Relaxed structures from a DFT study of As on Si's site next to interstitial C in Si (Fd-3m)

They can include metastable forms and reference structures, such as a clean host or a free molecule. Learned potentials proposed many of the starting structures, and made any amorphous part.

A periodic cell (AsCSi215, net moment 1 μB), relaxed in HSE06:
217
Lattice="16.3327 0 0 0 0 16.3327 0 -16.3327 0" pbc="T T T"
Si 0.655 -15.684 0.598
Si 3.434 -12.905 0.598
Si 14.245 -12.914 0.625
Si 0.664 -10.162 0.625
Si 6.132 -15.651 0.658
Si 11.571 -15.652 0.689
Si 8.846 -12.929 0.688
Si 6.129 -10.207 0.676
Si 11.571 -10.205 0.692
Si 3.403 -7.489 0.689
Si 8.849 -7.479 0.686
Si 14.288 -7.488 0.692
Si 0.679 -4.763 0.688
Si 6.123 -4.753 0.696
Si 11.562 -4.766 0.687
Si 3.401 -2.049 0.658
Si 8.835 -2.04 0.696
Si 14.289 -2.046 0.676
Si 15.589 -14.33 1.901
Si 2.08 -11.506 1.901
Si 4.774 -14.262 1.972
Si 10.209 -14.29 2.047
Si 7.479 -11.568 2.047
Si 12.94 -11.564 2.046
Si 4.764 -8.859 2.048
Si 15.647 -8.857 2.046
Si 10.207 -8.844 2.047
Si 2.041 -6.126 2.047
Si 7.484 -6.12 2.048
Si 12.927 -6.124 2.047
Si 4.753 -3.384 2.048
Si 10.203 -3.401 2.048
Si 15.651 -3.396 2.047
Si 2.012 -0.691 1.972
Si 7.467 -0.67 2.048
Si 12.942 -0.681 2.048
Si 0.771 -13.02 3.079
Si 3.245 -15.495 3.259
Si 8.842 -15.65 3.405
Si 14.308 -15.636 3.395
Si 6.111 -12.942 3.397
Si 11.577 -12.93 3.401
Si 14.359 -10.276 3.424
Si 3.386 -10.225 3.395
Si 8.845 -10.208 3.406
Si 0.68 -7.494 3.401
Si 6.124 -7.489 3.404
Si 11.578 -7.495 3.41
Si 3.4 -4.759 3.405
Si 14.291 -4.762 3.406
Si 8.823 -4.74 3.41
Si 0.692 -2.028 3.397
Si 6.039 -1.956 3.419
Si 11.572 -2.041 3.404
C 1.988 -14.237 3.784
Si 15.815 -11.732 4.695
Si 12.962 -8.879 4.747
Si 4.617 -0.534 4.742
Si 7.48 -14.288 4.763
Si 12.939 -14.292 4.762
Si 4.739 -11.599 4.767
Si 10.213 -11.57 4.762
Si 2.042 -8.856 4.762
Si 7.479 -8.853 4.77
Si 4.764 -6.124 4.763
Si 10.202 -6.119 4.76
Si 15.653 -6.13 4.762
Si 2.038 -3.397 4.763
Si 7.439 -3.356 4.755
Si 12.936 -3.396 4.77
Si 10.206 -0.681 4.763
Si 15.682 -0.656 4.767
As 1.593 -13.843 5.601
Si 11.573 -15.654 6.12
Si 6.108 -15.646 6.116
Si 14.352 -12.968 6.103
Si 8.847 -12.929 6.121
Si 0.718 -10.269 6.103
Si 6.108 -10.221 6.127
Si 11.589 -10.218 6.118
Si 3.404 -7.49 6.12
Si 8.85 -7.49 6.124
Si 14.3 -7.506 6.118
Si 0.679 -4.764 6.121
Si 6.125 -4.758 6.12
Si 11.573 -4.767 6.124
Si 3.396 -2.025 6.116
Si 8.841 -2.042 6.12
Si 14.304 -2.025 6.127
Si 0.596 -15.807 6.395
Si 3.557 -12.846 6.394
Si 10.21 -14.292 7.478
Si 7.488 -11.57 7.488
Si 12.969 -11.59 7.453
Si 10.222 -8.852 7.477
Si 15.673 -8.886 7.453
Si 4.764 -8.841 7.493
Si 2.042 -6.127 7.478
Si 7.492 -6.12 7.48
Si 12.935 -6.139 7.477
Si 4.765 -3.392 7.472
Si 10.203 -3.409 7.48
Si 15.653 -3.405 7.488
Si 7.475 -0.682 7.472
Si 12.924 -0.681 7.493
Si 4.857 -14.327 7.599
Si 15.577 -14.327 7.599
Si 2.077 -11.494 7.599
Si 2.077 -0.774 7.599
Si 8.841 -15.65 8.835
Si 11.584 -12.931 8.827
Si 8.853 -10.203 8.839
Si 14.301 -10.218 8.832
Si 0.682 -7.501 8.827
Si 6.132 -7.478 8.841
Si 11.572 -7.489 8.843
Si 3.401 -4.758 8.835
Si 8.849 -4.766 8.847
Si 14.286 -4.77 8.839
Si 6.126 -2.043 8.845
Si 11.561 -2.049 8.841
Si 3.416 -15.666 8.9
Si 14.223 -15.672 8.93
Si 0.684 -12.934 8.87
Si 6.176 -12.917 8.911
Si 3.422 -10.141 8.93
Si 0.667 -2.093 8.911
Si 2.042 -14.292 10.232
Si 7.521 -14.294 10.241
Si 12.885 -14.287 10.249
Si 4.779 -11.555 10.237
Si 10.222 -11.568 10.188
Si 15.65 -11.567 10.216
Si 12.937 -8.854 10.195
Si 2.037 -8.802 10.249
Si 7.493 -8.841 10.202
Si 4.766 -6.114 10.198
Si 10.211 -6.128 10.206
Si 15.651 -6.139 10.188
Si 2.044 -3.438 10.241
Si 7.487 -3.404 10.207
Si 12.924 -3.41 10.202
Si 4.781 -0.698 10.236
Si 10.197 -0.683 10.198
Si 15.638 -0.696 10.237
Si 0.675 -15.66 11.579
Si 6.141 -15.656 11.582
Si 11.534 -15.658 11.585
Si 3.41 -12.925 11.579
Si 8.877 -12.924 11.572
Si 14.281 -12.927 11.574
Si 0.677 -10.198 11.574
Si 6.143 -10.193 11.581
Si 11.571 -10.206 11.558
Si 3.408 -7.451 11.585
Si 8.85 -7.485 11.57
Si 14.289 -7.488 11.558
Si 0.674 -4.794 11.572
Si 6.126 -4.764 11.568
Si 11.568 -4.767 11.57
Si 3.407 -2.058 11.582
Si 14.276 -2.06 11.581
Si 8.846 -2.043 11.568
Si 4.774 -14.291 12.928
Si 10.197 -14.292 12.946
Si 15.643 -14.292 12.926
Si 2.042 -11.56 12.926
Si 7.513 -11.56 12.922
Si 12.921 -11.564 12.929
Si 4.773 -8.825 12.926
Si 10.212 -8.847 12.927
Si 15.647 -8.838 12.929
Si 2.042 -6.114 12.946
Si 7.487 -6.123 12.931
Si 12.93 -6.129 12.927
Si 4.768 -3.412 12.941
Si 10.206 -3.404 12.931
Si 15.643 -3.43 12.922
Si 2.042 -0.691 12.928
Si 7.495 -0.685 12.941
Si 12.908 -0.69 12.926
Si 3.406 -15.656 14.278
Si 8.847 -15.653 14.304
Si 14.27 -15.657 14.271
Si 0.675 -12.924 14.276
Si 6.15 -12.925 14.267
Si 11.554 -12.925 14.285
Si 3.407 -10.187 14.271
Si 8.856 -10.202 14.298
Si 14.279 -10.196 14.283
Si 0.675 -7.471 14.285
Si 6.128 -7.476 14.301
Si 11.569 -7.486 14.291
Si 3.404 -4.764 14.304
Si 8.845 -4.762 14.294
Si 14.285 -4.773 14.299
Si 0.675 -2.067 14.267
Si 6.13 -2.047 14.293
Si 11.559 -2.045 14.301
Si 2.04 -14.29 15.622
Si 7.491 -14.283 15.647
Si 12.903 -14.296 15.626
Si 15.643 -11.56 15.628
Si 4.794 -11.546 15.6
Si 2.046 -8.82 15.626
Si 2.033 -3.408 15.647
Si 4.765 -0.682 15.641
Si 15.629 -0.711 15.6
Si 10.209 -11.565 15.663
Si 7.492 -8.84 15.657
Si 12.926 -8.843 15.658
Si 4.765 -6.12 15.669
Si 10.207 -6.124 15.652
Si 15.648 -6.126 15.663
Si 7.486 -3.403 15.66
Si 12.923 -3.409 15.657
Si 10.203 -0.682 15.669
